Relaxed structures: Pnma LaAsTe(001) on P4/nmm PbClF(001)

1 cell of LaAsTe(001) on 2 of PbClF(001), with [010] along [100]; the film is strained by +3.5% and −2.3% in the plane and −0.6% along its normal. The learned potential PET-MAD placed the film on the substrate, for up to three pairs of terminations. DFT then relaxed up to 6 Å on each side of the interface, with the rest of the substrate held and the rest of the film rigid, and the same atoms of each slab alone.

The interface (10 As, 12 Cl, 12 F, 10 La, 12 Pb and 10 Te atoms), relaxed in r2SCAN+rVV10:
66
Lattice="4.0876 0 0 0 8.1752 0 0 0 60.48" pbc="T T F"
Cl 2.05 0.005 7.164
Cl 2.05 4.093 7.164
Pb 4.081 2.035 8.249
Pb 4.081 6.123 8.249
F 0.001 0.006 9.746
F 2.046 2.047 9.742
F 0.001 4.093 9.746
F 2.046 6.135 9.742
Pb 2.044 0.002 11.228
Pb 2.044 4.089 11.228
Cl 0 2.044 12.295
Cl 0 6.131 12.295
Cl 2.044 0 14.436
Cl 2.044 4.088 14.436
Pb 0 2.044 15.481
Pb 0 6.131 15.481
F 0 0 16.962
F 2.044 2.044 16.962
F 0 4.088 16.962
F 2.044 6.131 16.962
Pb 2.044 0 18.444
Pb 2.044 4.088 18.444
Cl 0 2.044 19.489
Cl 0 6.131 19.489
Cl 2.044 0 21.63
Cl 2.044 4.088 21.63
Pb 4.086 2.076 22.642
Pb 4.087 6.074 22.716
F 2.043 2.04 24.124
F 4.087 8.163 24.1
F 0.002 4.095 24.213
F 2.043 6.147 24.173
Pb 2.043 0.044 25.486
Pb 2.045 3.972 25.811
Cl 0.001 1.958 26.564
Cl 0 6.259 26.75
Te 2.044 3.757 29.222
La 0 6.098 29.632
As 0 0.986 30.381
As 2.044 7.847 31.358
La 2.044 2.566 32.458
Te 0 5.051 32.628
Te 0 1.081 34.522
La 2.044 6.707 34.492
As 2.043 3.807 35.655
As 0.004 5.065 36.513
La 4.087 2.17 37.684
Te 2.04 7.795 37.651
La 4.085 6.258 39.635
Te 2.042 3.709 39.672
As 0 0.978 40.807
As 2.04 7.897 41.667
La 2.044 2.622 42.829
Te 0.003 5.172 42.796
Te 0 1.081 44.818
La 2.044 6.707 44.789
As 2.043 3.807 45.951
As 0.004 5.065 46.809
Te 2.04 7.795 47.947
La 4.087 2.17 47.981
Te 2.043 3.857 49.774
La 4.085 6.327 50.051
As 4.086 1.006 51.149
As 2.038 7.95 52.109
La 2.044 2.855 52.689
Te 4.083 5.079 53.285

The strained slab of Pnma LaAsTe(001) alone (10 As, 10 La and 10 Te atoms), relaxed in r2SCAN+rVV10:
30
Lattice="4.0876 0 0 0 8.1752 0 0 0 38.4" pbc="T T F"
Te 2.044 3.71 7.214
La 0.001 5.989 7.684
As 0 0.931 8.321
As 2.044 7.808 9.32
La 2.044 2.531 10.395
Te 0 5.016 10.62
Te 0 1.073 12.487
La 2.044 6.699 12.458
As 2.043 3.799 13.62
As 0.004 5.056 14.478
La 4.087 2.161 15.65
Te 2.04 7.786 15.616
Te 2.042 3.7 17.638
La 4.085 6.249 17.601
As 0 0.969 18.773
As 2.04 7.888 19.633
La 2.044 2.613 20.794
Te 0.003 5.164 20.762
Te 0 1.073 22.784
La 2.044 6.699 22.754
As 2.043 3.799 23.917
As 0.004 5.056 24.775
La 4.087 2.161 25.947
Te 2.04 7.786 25.913
Te 2.043 3.849 27.74
La 4.085 6.319 28.017
As 4.086 0.998 29.115
As 2.038 7.942 30.075
La 2.044 2.846 30.654
Te 4.083 5.07 31.251
